Relaxed structures: Fm-3m PbS(100) on P63/mmc Li3P(0001)

5 cells of PbS(100) on 6 of Li3P(0001), with [011] along [11-20]; the film is strained by +4.4% and +0.4% in the plane and −0.6% along its normal. The learned potential PET-MAD placed the film on the substrate, for up to three pairs of terminations. DFT then relaxed up to 6 Å on each side of the interface, with the rest of the substrate held and the rest of the film rigid, and the same atoms of each slab alone.

The interface (108 Li, 36 P, 40 Pb and 40 S atoms), relaxed in r2SCAN+rVV10:
224
Lattice="4.221 0 0 0 21.9332 0 0 0 57.6" pbc="T T F"
Li 2.112 1.22 6.816
Li 0.001 4.876 6.816
Li 2.112 8.531 6.816
Li 0.001 12.187 6.816
Li 2.112 15.842 6.816
Li 0.001 19.498 6.816
P 4.22 2.437 7.95
P 2.11 6.093 7.95
P 4.22 9.748 7.95
P 2.11 13.404 7.95
P 4.22 17.059 7.95
P 2.11 20.715 7.95
Li 0 0 8.063
Li 2.11 3.655 8.063
Li 0 7.311 8.063
Li 2.11 10.966 8.063
Li 0 14.622 8.063
Li 2.11 18.277 8.063
Li 2.109 1.218 9.239
Li 4.219 4.874 9.239
Li 2.109 8.529 9.239
Li 4.219 12.185 9.239
Li 2.109 15.84 9.239
Li 4.219 19.496 9.239
Li 4.219 2.437 10.475
Li 2.108 6.093 10.475
Li 4.219 9.748 10.475
Li 2.108 13.404 10.475
Li 4.219 17.059 10.475
Li 2.108 20.715 10.475
Li 0 0 11.713
P 2.111 1.218 11.713
Li 2.111 3.655 11.713
P 0 4.874 11.713
Li 0 7.311 11.713
P 2.111 8.53 11.713
Li 2.111 10.967 11.713
P 0 12.185 11.713
Li 0 14.622 11.713
P 2.111 15.841 11.713
Li 2.111 18.278 11.713
P 0 19.496 11.713
Li 0 2.437 12.964
Li 2.111 6.093 12.964
Li 0 9.748 12.964
Li 2.111 13.404 12.964
Li 0 17.059 12.964
Li 2.111 20.715 12.964
Li 2.111 1.218 14.229
Li 0 4.874 14.229
Li 2.111 8.53 14.229
Li 0 12.185 14.229
Li 2.111 15.841 14.229
Li 0 19.496 14.229
Li 0 0 15.48
P 0 2.437 15.48
Li 2.111 3.655 15.48
P 2.111 6.093 15.48
Li 0 7.311 15.48
P 0 9.748 15.48
Li 2.111 10.967 15.48
P 2.111 13.404 15.48
Li 0 14.622 15.48
P 0 17.059 15.48
Li 2.111 18.278 15.48
P 2.111 20.715 15.48
Li 2.111 1.218 16.731
Li 0 4.874 16.731
Li 2.111 8.53 16.731
Li 0 12.185 16.731
Li 2.111 15.841 16.731
Li 0 19.496 16.731
Li 0 2.437 17.996
Li 2.111 6.093 17.996
Li 0 9.748 17.996
Li 2.111 13.404 17.996
Li 0 17.059 17.996
Li 2.111 20.715 17.996
Li 0 0 19.247
P 2.111 1.218 19.247
Li 2.111 3.655 19.247
P 0 4.874 19.247
Li 0 7.311 19.247
P 2.111 8.53 19.247
Li 2.111 10.967 19.247
P 0 12.185 19.247
Li 0 14.622 19.247
P 2.111 15.841 19.247
Li 2.111 18.278 19.247
P 0 19.496 19.247
Li 0 2.437 20.498
Li 2.111 6.093 20.498
Li 0 9.748 20.498
Li 2.111 13.404 20.498
Li 0 17.059 20.498
Li 2.111 20.715 20.498
Li 2.111 1.218 21.763
Li 0 4.874 21.763
Li 2.111 8.53 21.763
Li 0 12.185 21.763
Li 2.111 15.841 21.763
Li 0 19.496 21.763
Li 4.217 0.004 22.952
P 4.209 2.439 23.017
Li 2.096 3.65 22.961
P 2.098 6.079 22.994
Li 4.214 7.314 23.022
P 0.002 9.755 23.004
Li 2.113 10.98 23.008
P 2.118 13.408 23.034
Li 0.011 14.633 23.043
P 0.01 17.069 23.018
Li 2.118 18.278 22.994
P 2.11 20.717 22.998
Li 2.093 1.266 24.217
Li 4.18 4.823 24.209
Li 2.111 8.569 24.22
Li 0.011 19.465 24.235
Li 0.003 12.195 24.29
Li 2.143 15.873 24.274
Li 2.099 6.165 25.459
Li 4.214 9.768 25.535
Li 2.126 20.623 25.487
Li 2.14 13.447 25.562
Li 0.035 17.056 25.575
Li 4.153 2.467 25.661
Li 4.213 21.923 26.124
Li 1.996 3.63 26.643
Li 4.191 7.36 26.632
P 2.113 1.216 26.661
P 4.099 4.942 26.717
P 2.119 8.501 26.692
Li 2.151 10.96 26.824
P 2.156 15.892 26.802
Li 2.229 18.347 26.844
P 0.051 19.595 26.769
P 4.218 12.191 26.887
Li 0.009 14.688 26.873
Li 1.946 6.16 27.935
Li 1.956 20.972 27.933
Li 1.985 13.495 28.016
Li 0.3 9.628 28.057
Li 0.374 17.33 28.073
Li 0.101 1.012 28.377
Pb 3.865 3.697 29.173
S 1.452 0.075 30.132
S 1.733 5.206 30.145
Pb 3.613 11.753 30.186
S 1.368 17.836 30.25
Pb 3.722 20.065 30.234
Pb 3.513 7.584 30.337
S 1.447 9.524 30.281
S 1.461 13.664 30.322
Pb 3.286 15.845 30.251
Pb 1.445 0.518 32.948
S 3.541 7.319 33.039
S 3.579 2.813 33.092
Pb 1.494 4.741 33.114
S 3.548 11.633 33.124
S 3.511 15.94 33.096
Pb 1.408 18.068 33.13
S 3.561 20.305 33.108
Pb 1.415 9.411 33.171
Pb 1.425 13.705 33.197
S 1.443 0.553 36.091
Pb 3.554 2.746 36.091
S 1.443 4.939 36.091
Pb 3.554 7.133 36.091
S 1.443 9.326 36.091
Pb 3.554 11.519 36.091
S 1.443 13.713 36.091
Pb 3.554 15.906 36.091
S 1.443 18.099 36.091
Pb 3.554 20.293 36.091
Pb 1.443 0.553 39.047
S 3.554 2.746 39.047
Pb 1.443 4.939 39.047
S 3.554 7.133 39.047
Pb 1.443 9.326 39.047
S 3.554 11.519 39.047
Pb 1.443 13.713 39.047
S 3.554 15.906 39.047
Pb 1.443 18.099 39.047
S 3.554 20.293 39.047
S 1.443 0.553 42.002
Pb 3.554 2.746 42.002
S 1.443 4.939 42.002
Pb 3.554 7.133 42.002
S 1.443 9.326 42.002
Pb 3.554 11.519 42.002
S 1.443 13.713 42.002
Pb 3.554 15.906 42.002
S 1.443 18.099 42.002
Pb 3.554 20.293 42.002
Pb 1.443 0.553 44.958
S 3.554 2.746 44.958
Pb 1.443 4.939 44.958
S 3.554 7.133 44.958
Pb 1.443 9.326 44.958
S 3.554 11.519 44.958
Pb 1.443 13.713 44.958
S 3.554 15.906 44.958
Pb 1.443 18.099 44.958
S 3.554 20.293 44.958
Pb 3.556 2.747 48.046
Pb 3.556 7.134 48.046
Pb 3.556 11.521 48.046
Pb 3.556 15.907 48.046
Pb 3.556 20.294 48.046
S 1.447 0.506 48.082
S 1.447 4.892 48.082
S 1.447 9.279 48.082
S 1.447 13.666 48.082
S 1.447 18.052 48.082
Pb 1.447 0.692 50.846
S 3.554 2.579 50.812
Pb 1.447 5.078 50.846
S 3.554 6.966 50.812
Pb 1.447 9.465 50.846
S 3.554 11.352 50.812
Pb 1.447 13.851 50.846
S 3.554 15.739 50.812
Pb 1.447 18.238 50.846
S 3.554 20.126 50.812

The strained slab of Fm-3m PbS(100) alone (40 Pb and 40 S atoms), relaxed in r2SCAN+rVV10:
80
Lattice="4.221 0 0 0 21.9332 0 0 0 34.56" pbc="T T F"
S 1.443 0.716 6.993
Pb 3.553 2.612 6.958
S 1.443 5.102 6.994
Pb 3.553 6.998 6.957
S 1.442 9.489 6.993
Pb 3.554 11.387 6.957
S 1.444 13.876 6.992
Pb 3.552 15.775 6.958
S 1.441 18.264 6.994
Pb 3.552 20.16 6.958
S 3.553 2.803 9.717
S 3.553 7.189 9.717
S 3.554 11.577 9.716
S 3.553 15.964 9.717
S 3.551 20.35 9.717
Pb 1.436 0.56 9.756
Pb 1.437 4.944 9.757
Pb 1.439 9.331 9.755
Pb 1.438 13.72 9.756
Pb 1.436 18.106 9.755
S 1.435 0.555 12.848
Pb 3.546 2.749 12.848
S 1.435 4.942 12.848
Pb 3.546 7.136 12.848
S 1.435 9.329 12.848
Pb 3.546 11.522 12.848
S 1.435 13.715 12.848
Pb 3.546 15.909 12.848
S 1.435 18.102 12.848
Pb 3.546 20.295 12.848
Pb 1.435 0.555 15.803
S 3.546 2.749 15.803
Pb 1.435 4.942 15.803
S 3.546 7.136 15.803
Pb 1.435 9.329 15.803
S 3.546 11.522 15.803
Pb 1.435 13.715 15.803
S 3.546 15.909 15.803
Pb 1.435 18.102 15.803
S 3.546 20.295 15.803
S 1.435 0.555 18.759
Pb 3.546 2.749 18.759
S 1.435 4.942 18.759
Pb 3.546 7.136 18.759
S 1.435 9.329 18.759
Pb 3.546 11.522 18.759
S 1.435 13.715 18.759
Pb 3.546 15.909 18.759
S 1.435 18.102 18.759
Pb 3.546 20.295 18.759
Pb 1.435 0.555 21.714
S 3.546 2.749 21.714
Pb 1.435 4.942 21.714
S 3.546 7.136 21.714
Pb 1.435 9.329 21.714
S 3.546 11.522 21.714
Pb 1.435 13.715 21.714
S 3.546 15.909 21.714
Pb 1.435 18.102 21.714
S 3.546 20.295 21.714
S 1.439 0.509 24.839
Pb 3.548 2.75 24.802
S 1.439 4.895 24.839
Pb 3.548 7.137 24.802
S 1.439 9.282 24.839
Pb 3.548 11.524 24.802
S 1.439 13.668 24.839
Pb 3.548 15.91 24.802
S 1.439 18.055 24.839
Pb 3.548 20.297 24.802
Pb 1.44 0.694 27.603
S 3.547 2.582 27.569
Pb 1.44 5.081 27.603
S 3.547 6.968 27.569
Pb 1.44 9.468 27.603
S 3.547 11.355 27.569
Pb 1.44 13.854 27.603
S 3.547 15.742 27.569
Pb 1.44 18.241 27.603
S 3.547 20.128 27.569
